Ti4RhAu (P4/mmm)

This crystal was derived from Ti4RhAg (P4/mmm; itself a constructed crystal) by replacing Ag by Au.

How was it computed?
r2SCAN: meta-GGA DFT (our DFT code), gave the structure
PBEsol: plane-wave DFT (our DFT code), relaxed for itself

Computing times, on virtual CPUs of a shared AMD EPYC server
Method | k-points | One run
r2SCAN (our DFT code) | 13×13×4 | 71 s on 1 CPU
PBEsol (our DFT code) | 13×13×4 | 31 s on 1 CPU
r2SCAN+SOC (our DFT code) | 13×13×4 | 86 s on 1 CPU
PBEsol+DMFT (w2dynamics) | 16×16×4 | not given
One run is the wall time to compute the 6-atom cell from scratch, at fixed geometry with those k-points, plus any analysis of its bands, orbitals and charges, which differs between methods. DMFT's k-points and times are for primitive cells, which can have fewer atoms, and one run covers its bands and all the iterations of its loop.

The plasma energy is the unscreened one, from the bands' slopes on the Fermi surface, which was sampled on a fine grid of its own, and not on the k-mesh. It is not the plasmon's energy, which is shifted by transitions between bands. Among metals that have been measured, Drude fits to optical data mostly come within 10% of such values for simple and noble metals. They are up to about 40% lower for transition metals and their compounds, and lower still for strongly correlated ones. The mean over directions is a root mean square. Spin-orbit coupling can matter with Au: in tests on metals with 5d elements, it lowered the plasma energy by 5% typically and 17% at most. The product ρλ of resistivity and mean free path follows from the Fermi surface alone, which was sampled on a fine grid of its own, and not on the k-mesh. It assumes one mean free path λ for all electrons, and gives neither ρ nor λ by itself. The smaller it is, the less resistivity a thin film's or wire's surfaces add. As a guide to real films it is rough: among metals that have been measured, fits to resistivity against thickness match it for some, and are larger for most, at times tenfold. The mean over directions is a harmonic one, and can be far from the value in any one direction: here the values in the basal plane and along c differ by a factor of up to 2.1. Spin-orbit coupling can matter with Au: in tests on W and Pt, it raised ρλ by 10 to 25%.

Where are the atoms?
The crystal is tetragonal (P4/mmm). Its primitive cell in POSCAR format:
Ti4RhAu
1.0
3.0412 0 0
0 3.0412 0
0 0 10.4613
Ti Rh Au
4 1 1
Direct
0 0 0.3229
0 0 0.6771
0.5 0.5 0.1524
0.5 0.5 0.8476
0 0 0
0.5 0.5 0.5

What does the calculation predict?
Property | r2SCAN | PBEsol
Formation energy (eV/atom) | −0.523 | −0.495
Volume per atom (Å³) | 16.13 | 15.74
Drude plasma energy (mean over directions), in eV | 3.34 | 3.38
Resistivity times mean free path, ρλ (mean over directions), in 10⁻¹⁶ Ω m² | 17.6 | 16.6

It has no band gap in r2SCAN, and the states at the Fermi level are mainly Ti d. Dynamical mean-field theory (PBEsol+DMFT in w2dynamics; U = 4.5 eV and J = 0.67 eV on Rh d; U = 3.7 eV and J = 0.57 eV on Ti d) describes the paramagnet at 600 K. Such results depend on U and J. The paramagnet is a Fermi liquid. It has a mass enhancement of 1.2 and no large unscreened d moment.

What is known of its stability?
At 0 K, PBEsol finds an imaginary vibration in a supercell of 192 atoms, which may only come from too few k-points, though PBEsol in the program VASP finds no imaginary vibration at the zone centre.